Relaxed structures: amorphous SiO2/HfO2 with an oxide layer of 50% Nb and 50% Sr

Each slab has the added oxide between SiO2 below and HfO2 above. Learned potentials melted, quenched and relaxed it. DFT then relaxed only its middle, for up to 12 steps.

A slab (Hf24Nb4O110Si24Sr4), relaxed in r2SCAN:
166
Lattice="10.5 0 0 0 10.5 0 0 0 30" pbc="T T F"
O 2.17 0.05 5.513
O 4.675 0.869 5.538
O 9.89 1.242 5.472
O 7.197 1.579 5.715
O 4.207 8.718 5.875
O 5.341 3.475 5.993
Si 3.661 10.243 6.143
Si 0.76 0.581 6.165
Si 5.706 1.906 6.258
O 4.379 6.017 6.252
O 2.787 3.875 6.355
Si 8.631 1.666 6.465
Si 4.265 4.461 6.707
Si 4.683 7.5 6.865
O 0.191 9.733 6.872
O 0.354 4.46 7.023
O 1.183 1.843 7.091
O 8.65 3.185 7.054
O 6.298 7.531 7.127
Si 1.56 3.396 7.302
O 8.454 5.859 7.429
O 8.646 0.603 7.708
Si 9.352 4.511 7.658
O 3.704 10.429 7.768
O 5.608 1.663 7.875
Si 7.62 7.162 8.014
O 8.622 8.437 8.011
Si 9.533 9.768 8.015
O 3.813 7.754 8.221
O 4.452 4.374 8.331
Si 4.726 0.668 8.798
O 2.054 3.38 8.847
O 9.582 4.357 9.254
O 6.978 6.651 9.419
O 10.394 9.78 9.373
Si 3.282 4.313 9.453
O 3.637 1.461 9.72
Si 3.318 7.379 9.727
O 2.8 5.827 9.784
O 5.562 10.369 9.957
O 2.018 8.262 10.201
O 8.126 2.781 10.427
Si 9.622 3.391 10.509
O 4.709 7.562 10.568
Si 0.695 9.148 10.639
O 10.478 2.036 10.825
O 3.834 3.661 10.823
Si 6.14 6.787 10.811
Si 3.486 2.108 11.201
O 10.009 8.459 11.528
O 1.292 10.387 11.499
Si 5.521 0.274 11.574
O 8.441 0.32 11.581
Si 7.849 1.824 11.687
O 5.813 5.454 11.66
O 7.216 7.579 11.718
O 6.263 1.713 11.772
O 10.003 4.353 11.779
Si 0.854 1.34 12.028
O 2.118 2.364 12.024
O 4.087 0.867 12.12
Nb 8.271 9.022 12.252
O 6.134 9.694 12.552
O 8.443 2.589 12.966
Si 4.919 5.398 13.071
O 3.787 6.514 13.059
Si 9.245 3.989 13.187
Sr 1.924 4.912 13.381
O 8.22 5.208 13.439
O 4.427 3.942 13.481
O 0.432 1.246 13.597
O 8.425 8.979 13.991
O 5.95 5.98 14.345
O 10.299 3.802 14.358
O 0.771 6.857 14.366
Sr 4.778 8.387 14.394
Si 7.238 5.093 14.732
Sr 5.082 2.054 14.901
O 7.028 3.538 15.137
Nb 0.41 1.963 15.431
O 2.174 2.873 15.504
O 2.855 8.243 15.55
Si 1.778 7.095 15.599
O 8.968 1.885 15.693
Sr 9.288 7.646 15.742
O 2.581 5.607 15.826
O 8.14 5.488 16.035
O 5.511 0.074 16.378
Nb 8.549 3.491 16.555
O 0.647 0.62 16.668
O 4.609 3.612 16.785
O 10.47 3.506 16.875
Nb 2.839 4.076 16.919
O 0.746 7.18 16.873
O 7.472 2.841 17.886
O 2.304 2.727 18.239
Hf 5.557 10.339 18.261
O 1.7 5.222 18.413
O 6.815 8.598 18.357
O 9.523 8.794 18.398
O 4.259 5.39 18.546
O 6.788 5.449 18.571
O 4.285 8.744 18.559
O 4.853 1.779 18.745
O 9.616 5.298 18.663
O 1.515 8.843 18.707
Hf 0.29 10.452 18.672
O 9.897 1.85 18.805
Hf 5.621 3.719 18.77
Hf 0.455 7.067 18.84
Hf 0.423 3.645 19.023
Hf 5.61 7.085 19.006
O 7.194 0.285 19.575
O 1.844 0.422 19.89
Hf 3.223 1.887 20.046
Hf 8.2 8.857 19.96
Hf 8.311 1.882 20.083
Hf 2.951 5.331 20.143
Hf 8.189 5.372 20.106
Hf 2.975 8.931 20.084
O 7.07 3.523 20.261
O 1.839 7.019 20.314
O 7.04 7.146 20.428
O 4.281 0.052 20.549
O 1.819 3.608 20.5
O 4.4 3.684 20.49
O 9.56 7.159 20.474
O 9.579 10.476 20.493
O 9.569 3.651 20.59
O 4.331 7.108 20.576
O 8.446 1.85 22.198
O 3.195 1.856 22.201
O 3.188 5.365 22.206
O 8.439 5.36 22.198
O 3.186 8.863 22.203
O 8.436 8.86 22.196
O 0.473 1.857 22.39
O 5.722 1.858 22.39
O 0.466 5.359 22.397
O 5.714 5.361 22.399
O 0.464 8.861 22.396
O 5.713 8.859 22.398
Hf 4.601 0.11 22.685
Hf 9.851 0.109 22.682
Hf 4.606 3.607 22.686
Hf 9.857 3.605 22.681
Hf 4.599 7.111 22.691
Hf 9.851 7.11 22.683
Hf 1.938 1.857 23.784
Hf 7.19 1.855 23.781
Hf 1.937 5.36 23.787
Hf 7.189 5.358 23.783
Hf 1.934 8.861 23.787
Hf 7.187 8.858 23.783
O 8.484 3.604 24.149
O 0.787 0.113 24.212
O 3.229 0.11 24.159
O 6.039 0.111 24.211
O 8.48 0.104 24.156
O 0.793 3.607 24.21
O 3.233 3.609 24.155
O 6.045 3.606 24.211
O 0.787 7.11 24.21
O 3.228 7.115 24.163
O 6.04 7.109 24.213
O 8.48 7.11 24.153

A slab (Hf24Nb4O110Si24Sr4), relaxed in r2SCAN:
166
Lattice="10.5 0 0 0 10.5 0 0 0 29" pbc="T T F"
O 2.688 8.373 5.033
O 8.114 7.74 5.13
O 5.634 8.903 5.072
O 8.917 5.226 5.365
O 0.233 7.231 5.354
O 9.83 2.774 5.577
O 2.514 5.866 5.702
Si 4.132 8.754 5.734
O 7.098 3.295 5.781
Si 9.237 6.753 5.793
O 1.936 1.716 5.853
Si 1.753 7.309 5.88
Si 7.04 8.724 5.876
O 4.581 2.198 6.042
O 4.945 4.82 6.023
Si 8.638 3.799 6.078
O 7.721 10.191 6.096
O 3.812 10.216 6.342
O 10.269 0.332 6.449
Si 0.407 1.832 6.404
Si 5.612 3.394 6.446
Si 3.354 1.25 6.554
Si 3.883 5.871 6.598
O 4.424 7.41 6.622
Si 8.854 0.055 7.208
O 9.16 6.843 7.415
O 6.888 8.104 7.398
O 1.863 7.658 7.499
O 8.757 3.938 7.705
O 0.353 2.418 7.943
O 3.043 1.366 8.122
O 8.46 1.379 8.058
O 5.71 3.415 8.05
O 3.432 5.638 8.153
Si 8.254 7.881 8.27
O 9.001 9.326 8.253
Si 9.342 2.672 8.536
Si 2.546 6.866 8.777
Si 3.3 1.745 9.641
Si 5.357 3.854 9.6
O 7.954 7.251 9.685
O 3.197 8.047 9.703
O 3.858 3.258 9.802
O 1.613 5.969 9.829
O 9.212 2.949 10.092
O 5.37 5.365 10.248
O 1.842 1.454 10.282
O 6.551 3.122 10.433
O 4.37 0.921 10.562
Si 7.999 3.471 11.047
Si 7.936 6.652 11.182
O 8.21 5.058 11.256
Si 1.819 5.188 11.279
Si 2.935 8.353 11.293
O 1.311 3.661 11.392
O 1.329 8.171 11.518
Si 1.476 2.108 11.708
O 3.35 5.284 11.727
Si 4.9 6.034 11.72
O 6.501 7.006 11.836
O 9.178 7.425 11.919
O 4.155 7.536 12.036
O 3.111 9.78 12.004
Si 3.966 0.661 12.13
O 0.158 1.378 12.317
O 8.168 2.619 12.398
O 0.786 5.856 12.362
Si 0.23 7.359 12.399
O 2.77 1.707 12.671
O 5.136 0.537 13.183
Si 9.404 1.989 13.244
O 5.363 5.32 13.176
Sr 5.96 8.778 13.594
O 0.269 8.023 13.878
O 8.847 0.64 14.011
O 10.062 3.035 14.202
Sr 0.932 10.486 14.557
Nb 4.721 5.05 14.923
O 3.962 9.264 15.019
O 4.018 3.461 15.091
O 8.553 6.696 15.174
O 3.547 6.467 15.385
Sr 4.504 1.159 15.578
Nb 10.084 7.448 15.648
Sr 8.784 4.237 15.675
Hf 8.227 0.304 15.924
O 0.551 5.86 16.081
O 9.588 9.314 16.074
O 6.635 9.566 16.132
O 6.907 1.913 16.189
O 6.089 5.215 16.197
O 1.518 8.598 16.16
O 1.982 1.546 16.321
Nb 3.384 8.157 16.309
O 9.749 1.687 16.549
Nb 0.754 2.133 17.52
O 4.865 7.691 17.589
O 10.238 3.924 17.722
O 3.079 9.737 17.73
O 10.212 7.386 17.843
O 2.206 3.826 17.971
O 7.72 3.925 17.999
O 2.372 7.139 18.035
O 7.983 0.24 18.061
Hf 6.683 2.091 18.15
Hf 1.001 5.517 18.068
O 7.419 7.253 18.085
Hf 6.393 5.468 18.219
Hf 6.42 9.111 18.195
O 0.562 0.325 18.332
O 5.332 0.572 18.338
Hf 1.112 8.92 18.259
O 5.187 3.399 18.41
Hf 3.718 0.069 19.458
Hf 3.532 3.842 19.458
Hf 9.102 3.854 19.521
O 4.861 5.639 19.469
Hf 3.762 7.308 19.514
Hf 8.923 7.324 19.507
Hf 9.306 0.343 19.602
O 10.265 2.188 19.582
O 10.175 5.598 19.65
O 4.982 8.96 19.76
O 10.173 8.982 19.769
O 2.874 1.935 19.862
O 7.66 9.04 19.944
O 7.713 2.049 19.958
O 2.383 5.533 19.977
O 7.633 5.522 19.981
O 2.357 8.982 19.994
O 3.595 0.264 21.63
O 8.845 0.266 21.63
O 3.591 3.774 21.628
O 8.842 3.766 21.63
O 3.597 7.266 21.628
O 8.845 7.269 21.627
O 1.069 0.268 21.825
O 6.319 0.267 21.821
O 1.066 3.767 21.825
O 6.316 3.768 21.824
O 1.072 7.269 21.819
O 6.321 7.269 21.827
Hf 2.182 2.018 22.114
Hf 7.433 2.018 22.114
Hf 2.184 5.519 22.112
Hf 7.433 5.518 22.113
Hf 2.188 9.019 22.114
Hf 7.437 9.018 22.115
Hf 4.853 0.266 23.212
Hf 10.1 0.265 23.213
Hf 4.845 3.768 23.211
Hf 10.096 3.766 23.214
Hf 4.85 7.267 23.213
Hf 10.102 7.268 23.209
O 0.745 2.017 23.641
O 3.556 2.023 23.583
O 5.996 2.016 23.637
O 8.805 2.018 23.587
O 0.746 5.518 23.635
O 3.553 5.521 23.588
O 5.995 5.516 23.638
O 8.806 5.521 23.584
O 0.752 9.016 23.637
O 3.561 9.017 23.588
O 6.002 9.019 23.639
O 8.811 9.019 23.587

A slab (Hf24Nb4O110Si24Sr4), relaxed in r2SCAN:
166
Lattice="10.5 0 0 0 10.5 0 0 0 30" pbc="T T F"
O 8.064 9.692 5.468
O 6.904 7.275 5.709
O 8.141 2.042 5.909
O 1.685 6.778 5.979
O 9.667 7.594 5.983
O 1.143 9.414 5.972
O 4.306 6.373 6.105
Si 8.178 8.204 6.173
O 1.596 1.596 6.286
O 2.412 4.269 6.347
Si 8.206 0.493 6.462
Si 0.683 7.931 6.506
Si 2.838 5.842 6.632
O 10.346 3.455 6.661
Si 5.647 7.048 6.761
Si 0.858 0.258 6.854
Si 1.409 3.101 6.92
O 9.749 0.4 6.977
Si 8.802 3.103 6.985
O 8.108 4.556 7.16
O 5.395 8.51 7.49
O 6.993 0.261 7.557
O 7.948 8.412 7.793
O 6.148 6.028 7.909
O 0.767 7.976 8.137
O 2.857 6.079 8.226
Si 6.639 9.309 8.226
O 8.52 2.298 8.382
O 1.36 10.481 8.377
O 1.627 2.932 8.507
Si 7.375 5.182 8.478
Si 0.899 9.18 9.228
O 6.852 3.969 9.411
Si 2.367 5.402 9.65
O 7.893 6.237 9.645
O 0.73 5.413 9.689
O 6.312 9.45 9.74
Si 2.641 2.431 9.8
Si 7.93 2.842 9.803
O 4.123 1.656 9.945
O 2.191 8.738 10.128
O 3.03 3.987 10.158
O 10.367 9.883 10.277
O 9.181 3.755 10.38
O 6.964 1.775 10.543
O 1.603 1.549 10.703
O 3.017 6.314 10.824
Si 10.231 4.893 10.889
Si 5.403 1.579 11.107
Si 2.959 7.879 11.248
Si 5.921 9.045 11.233
Si 0.408 0.586 11.294
Si 7.864 6.521 11.261
O 4.537 8.224 11.398
O 9.442 6.172 11.571
O 7.146 7.977 11.624
O 5.554 0.035 11.823
O 9.66 1.5 11.764
O 0.788 4.24 11.905
O 5.001 2.575 12.261
O 7.05 5.463 12.262
O 2.166 7.9 12.634
O 0.969 10.361 12.62
Sr 4.463 4.988 12.862
O 8.627 3.51 13.105
Si 9.454 2.116 13.282
Si 1.192 3.948 13.444
Si 7.688 4.707 13.631
O 2.729 3.617 13.739
O 0.398 2.573 13.886
Nb 1.145 8.934 13.89
O 10.072 8.002 14.008
Sr 3.768 1.404 14.098
O 8.786 1.026 14.208
O 0.753 5.178 14.348
O 6.455 4.046 14.458
O 8.349 5.847 14.554
O 2.697 9.746 14.677
O 4.291 6.787 14.775
Hf 10.133 6.48 15.438
O 1.649 7.482 15.539
O 7.544 9.561 15.573
O 0.141 10.058 15.679
Si 3.225 7.04 15.949
Sr 6.594 7.241 15.883
Nb 8.776 0.212 16.025
O 2.44 1.425 16.223
O 5.101 2.057 16.174
Nb 6.472 3.195 16.32
O 7.996 2.094 16.429
Sr 1.776 3.667 16.367
Hf 2.13 10.13 16.596
O 10.075 4.918 16.683
O 3.174 5.698 16.902
O 3.697 8.377 16.888
O 5.947 4.96 16.968
O 9.22 7.488 17.026
O 8.711 10.266 18.01
O 0.909 9.945 18.249
O 3.523 3.304 18.331
O 6.095 7.427 18.258
O 3.434 10.418 18.292
O 6.222 2.961 18.365
O 0.711 3.509 18.527
Hf 4.471 5.099 18.453
O 5.888 10.328 18.546
Hf 10.13 5.155 18.629
O 0.741 6.882 18.551
Hf 9.918 8.612 18.552
Hf 4.628 1.594 18.729
Nb 4.523 8.732 18.804
O 3.838 6.939 19.036
O 8.276 5.114 19.47
Hf 7.419 10.427 19.843
Hf 7.012 6.888 19.934
O 8.36 8.471 19.874
O 8.344 1.681 19.966
Hf 1.984 3.272 20.009
Hf 7.266 3.284 20.036
Hf 1.833 10.473 20.004
O 3.033 5.022 20.104
Hf 2.066 6.856 20.084
O 3.187 1.576 20.151
O 3.147 8.82 20.191
O 5.82 5.153 20.259
O 5.816 1.665 20.443
O 0.563 8.673 20.44
O 0.684 1.579 20.495
O 0.559 5.191 20.505
O 5.787 8.573 20.453
O 1.721 3.383 22.089
O 6.977 3.38 22.097
O 1.726 6.879 22.089
O 6.976 6.873 22.094
O 1.721 10.376 22.088
O 6.97 10.383 22.096
O 4.447 3.379 22.282
O 9.697 3.383 22.293
O 4.449 6.879 22.291
O 9.698 6.883 22.286
O 4.445 10.382 22.291
O 9.691 10.379 22.281
Hf 0.307 1.629 22.569
Hf 5.561 1.631 22.58
Hf 0.312 5.133 22.574
Hf 5.563 5.128 22.577
Hf 0.311 8.633 22.571
Hf 5.559 8.63 22.577
Hf 2.973 3.379 23.673
Hf 8.225 3.38 23.684
Hf 2.973 6.878 23.677
Hf 8.226 6.88 23.679
Hf 2.97 10.379 23.676
Hf 8.225 10.379 23.678
O 1.674 1.629 24.042
O 1.678 8.631 24.046
O 6.93 8.629 24.047
O 4.116 1.634 24.101
O 6.927 1.633 24.056
O 9.369 1.625 24.097
O 1.676 5.135 24.052
O 4.118 5.125 24.096
O 6.928 5.129 24.055
O 9.371 5.135 24.102
O 4.119 8.629 24.102
O 9.372 8.632 24.099

A slab (Hf24Nb4O110Si24Sr4), relaxed in r2SCAN:
166
Lattice="10.5 0 0 0 10.5 0 0 0 30" pbc="T T F"
O 3.106 8.949 5.427
O 0.48 10.253 5.456
O 5.95 8.423 5.579
O 4.925 0.256 5.908
O 8.492 9.428 6.015
Si 4.584 9.181 6.105
O 8.967 1.576 6.157
Si 1.683 9.349 6.15
Si 9.61 0.079 6.335
O 7.892 6.78 6.254
Si 7.364 8.308 6.423
O 0.907 7.991 6.544
O 6.48 2.259 6.671
O 8.209 4.13 6.847
O 10.202 5.732 6.966
Si 5.309 1.259 7.112
Si 8.014 2.541 7.079
Si 8.597 5.654 7.197
O 3.987 2.076 7.481
O 2.145 10.183 7.462
Si 0.682 6.831 7.622
O 4.511 8.769 7.699
O 10.131 0.107 7.892
O 2.105 6.207 7.994
O 7.072 8.589 8.006
O 5.833 0.377 8.375
O 1.533 2.036 8.441
Si 1.116 0.447 8.456
Si 5.747 9.278 8.645
O 8.243 2.182 8.651
Si 3.064 2.583 8.679
O 3.358 4.165 8.746
O 8.265 6.064 8.747
O 0.012 7.313 9.027
Si 2.675 5.5 9.314
Si 9.169 6.869 9.826
O 1.294 10.189 9.838
O 9.8 3.758 9.867
O 3.531 1.894 10.077
Si 8.722 2.607 10.106
O 1.478 4.857 10.192
O 5.887 9.03 10.249
O 3.441 6.502 10.327
O 8.359 8.082 10.487
O 9.417 1.312 10.777
Si 0.12 4.621 10.977
O 7.517 3.206 11.052
O 9.68 5.989 11.11
Si 7.158 8.833 11.265
Si 1.461 9.864 11.39
Si 3.379 1.573 11.629
O 2.439 8.623 11.623
Si 2.898 7.043 11.815
O 7.803 10.167 11.915
O 2.093 0.709 12.03
O 6.202 5.418 11.973
O 10.461 9.693 12.021
Si 9.279 0.343 12.075
O 4.764 0.894 12.268
Si 7.039 4.078 12.325
O 0.08 3.795 12.352
O 1.698 6.261 12.442
O 6.696 7.948 12.543
O 3.482 2.868 12.644
O 4.244 7.04 12.774
Si 5.79 6.669 12.937
O 6.072 3.13 13.237
O 8.255 4.512 13.306
O 9.458 1.321 13.355
Si 4.794 2.136 13.352
Sr 10.327 6.996 13.582
Nb 9.556 3.163 13.928
O 9.133 9.281 14.378
O 6.167 6.27 14.501
O 4.61 1.785 14.886
O 0.292 3.729 15.041
O 1.463 7.697 15.263
O 1.943 0.012 15.388
O 8.143 2.795 15.351
O 8.664 6.981 15.591
Sr 5.575 3.897 15.725
Si 7.067 6.708 15.846
Sr 5.194 10.208 15.921
Nb 8.662 8.977 16.013
Sr 1.923 2.311 16.224
O 6.691 8.256 16.205
Nb 1.707 9.048 16.38
O 7.619 0.102 16.465
O 10.114 1.693 16.826
O 6.835 5.577 16.941
Nb 8.362 1.871 16.998
O 3.582 3.903 17.029
O 10.291 9.341 17.016
O 3.497 9.128 17.11
O 6.646 2.868 17.604
O 1.507 3.107 18.728
O 8.877 3.125 18.663
O 1.604 8.401 18.723
O 5.212 0.347 18.79
O 1.71 0.361 18.791
Hf 3.241 4.41 18.828
Hf 7.058 4.484 18.783
O 1.572 5.653 18.808
O 8.57 8.441 18.773
O 8.567 0.501 18.862
O 8.811 5.623 18.869
O 5.266 8.294 18.913
O 5.144 5.286 18.988
Hf 3.472 9.491 19.12
Hf 10.392 9.586 19.137
Hf 10.456 4.361 19.266
Hf 6.89 9.497 19.285
O 3.614 2.814 20.073
Hf 1.7 1.721 20.263
O 6.833 2.889 20.281
Hf 1.669 7.001 20.342
Hf 5.219 1.649 20.362
Hf 8.659 1.83 20.373
Hf 5.164 6.834 20.357
Hf 8.653 7.002 20.36
O 3.401 8.093 20.563
O 10.396 8.151 20.566
O 10.421 0.395 20.743
O 10.42 2.914 20.686
O 6.983 5.611 20.737
O 6.944 8.127 20.734
O 6.923 0.348 20.841
O 3.433 0.366 20.793
O 3.348 5.617 20.789
O 10.45 5.631 20.853
O 1.672 1.508 22.462
O 5.174 1.508 22.465
O 8.674 1.509 22.465
O 1.675 6.76 22.471
O 5.174 6.756 22.468
O 8.677 6.76 22.468
O 1.677 4.233 22.66
O 5.176 4.229 22.662
O 8.677 4.233 22.665
O 1.677 9.481 22.663
O 5.177 9.479 22.66
O 8.675 9.481 22.662
Hf 3.428 0.094 22.945
Hf 6.927 0.096 22.948
Hf 10.425 0.096 22.946
Hf 3.427 5.347 22.951
Hf 6.927 5.345 22.95
Hf 10.426 5.348 22.953
Hf 1.676 2.758 24.048
Hf 5.175 2.757 24.051
Hf 8.676 2.758 24.051
Hf 1.675 8.01 24.056
Hf 5.176 8.009 24.052
Hf 8.675 8.009 24.052
O 3.426 1.462 24.416
O 6.927 1.462 24.422
O 10.426 1.463 24.418
O 3.427 6.713 24.424
O 6.926 6.713 24.421
O 10.425 6.714 24.427
O 3.426 3.904 24.476
O 6.925 3.903 24.477
O 10.429 3.903 24.475
O 3.427 9.155 24.476
O 6.924 9.154 24.476
O 10.425 9.157 24.475

A slab (Hf24Nb4O110Si24Sr4), relaxed in r2SCAN:
166
Lattice="10.5 0 0 0 10.5 0 0 0 30" pbc="T T F"
O 5.563 3.87 5.463
O 8.309 4.967 5.477
O 2.836 3.386 5.697
O 0.028 6.51 5.737
O 0.514 9.245 5.853
O 0.252 3.848 5.961
O 1.137 1.319 6.155
Si 7.028 4.199 6.165
Si 9.777 5.136 6.199
Si 4.324 3.213 6.339
O 6.629 0.207 6.358
O 9.182 0.542 6.377
O 7.637 2.713 6.373
Si 1.472 2.885 6.434
O 4.456 1.588 6.468
O 4.326 9.26 6.517
Si 0.607 7.782 6.567
Si 0.201 0.11 6.688
Si 5.103 0.162 6.91
Si 7.81 1.194 6.873
O 2.194 7.564 6.885
O 6.644 5.121 7.46
Si 3.623 8.075 7.456
O 4.559 6.758 7.669
O 4.365 4.037 7.762
O 9.522 5.233 7.786
O 10.154 7.907 7.89
O 1.792 2.909 8.025
Si 5.218 5.362 8.228
O 0.399 10.289 8.309
O 5.194 0.178 8.517
O 7.838 1.337 8.475
O 3.38 8.829 8.881
Si 10.381 8.952 9.122
O 8.826 9.511 9.288
Si 9.416 4.884 9.36
Si 1.614 3.205 9.602
Si 8.286 0.455 9.743
Si 4.462 9.751 9.688
O 0.218 4.007 9.826
O 8.034 4.085 9.753
O 5.684 5.523 9.753
O 2.897 4.058 10.201
O 9.352 6.212 10.245
O 1.659 1.819 10.445
Si 6.668 4.448 10.531
O 5.451 8.75 10.534
O 0.209 8.382 10.578
O 7.037 0.136 10.729
O 9.324 1.256 10.685
O 5.563 3.238 10.692
O 3.65 0.12 10.79
Si 4.082 3.714 11.261
Si 9.516 7.43 11.322
O 8.008 8.117 11.385
Si 6.775 9.166 11.401
Si 2.668 1.169 11.534
O 6.984 5.068 11.997
O 3.642 2.376 12.087
Si 9.03 1.415 12.293
O 4.359 4.933 12.284
O 7.86 2.411 12.664
O 10.068 6.914 12.7
O 1.989 0.58 12.866
O 10.37 2.067 12.93
O 8.905 10.394 12.929
O 6.473 9.57 12.972
Si 5.758 5.215 13.117
Sr 9.472 4.619 13.366
Sr 5.773 1.672 13.5
O 5.859 6.678 13.726
Si 0.956 1.346 13.962
Si 7.819 9.752 13.967
O 5.928 4.013 14.191
O 1.544 2.715 14.575
O 8.254 8.352 14.595
Sr 0.431 8.104 14.785
O 0.36 0.281 14.977
O 7.437 0.325 15.117
O 8.194 5.703 15.094
O 0.499 5.534 15.377
Nb 6.796 7.105 15.429
O 5.841 8.631 15.927
O 5.479 1.918 15.994
O 3.661 3.744 15.978
Hf 1.661 3.988 16.12
Nb 5.697 3.964 16.235
O 5.465 5.815 16.185
O 4.046 0.018 16.822
Hf 6.129 0.053 16.751
Hf 9.361 5.619 16.767
Sr 9.437 1.412 16.893
O 2.043 8.24 16.866
O 10.299 3.758 17.011
O 10.07 7.546 17.048
O 7.395 3.867 17.092
O 7.559 6.975 17.245
O 1.741 2.246 17.33
Hf 3.671 1.968 17.371
Hf 3.686 8.777 17.846
O 4.905 3.573 18.059
O 7.121 0.87 18.157
O 2.286 4.673 18.274
Nb 0.595 8.575 18.293
O 5.715 9.25 18.537
O 10.072 10.162 18.527
O 9.338 5.162 18.763
O 4.254 7.033 18.763
Hf 6.544 7.346 18.933
O 2.348 9.505 19.027
Nb 4.087 5.094 19.072
O 3.91 1.433 19.226
Hf 0.562 3.625 19.158
O 6.144 5.403 19.156
O 9.246 2.463 19.306
Hf 7.489 3.751 19.321
O 0.452 7.429 19.658
O 1.124 1.954 20.113
O 8.026 7.507 20.097
Hf 6.099 0.559 20.199
O 6.416 2.457 20.232
Hf 9.729 0.727 20.398
Hf 2.572 0.507 20.479
Hf 9.496 6.19 20.542
O 4.002 4.617 20.732
O 0.547 4.738 20.761
O 7.906 10.374 20.768
O 8.076 4.725 20.92
O 0.77 10.061 20.941
O 4.389 10.127 20.919
O 2.579 0.785 22.54
O 6.084 0.782 22.539
O 9.583 0.786 22.541
O 2.588 6.035 22.553
O 6.087 6.034 22.553
O 9.59 6.04 22.56
O 2.583 3.508 22.745
O 6.087 3.507 22.742
O 9.586 3.512 22.748
O 2.588 8.755 22.737
O 6.086 8.753 22.738
O 9.587 8.758 22.746
Hf 0.837 4.626 23.041
Hf 4.336 4.623 23.034
Hf 7.836 4.626 23.039
Hf 0.838 9.874 23.022
Hf 4.337 9.872 23.02
Hf 7.835 9.871 23.024
Hf 2.583 2.033 24.128
Hf 6.084 2.033 24.127
Hf 9.583 2.033 24.129
Hf 2.59 7.289 24.135
Hf 6.087 7.287 24.136
Hf 9.589 7.29 24.142
O 0.831 0.739 24.497
O 4.334 0.74 24.491
O 7.833 0.739 24.496
O 0.844 5.993 24.517
O 4.339 5.992 24.508
O 7.837 5.992 24.514
O 0.834 3.18 24.563
O 4.334 3.181 24.557
O 7.833 3.181 24.561
O 0.841 8.436 24.556
O 4.338 8.437 24.556
O 7.835 8.435 24.557
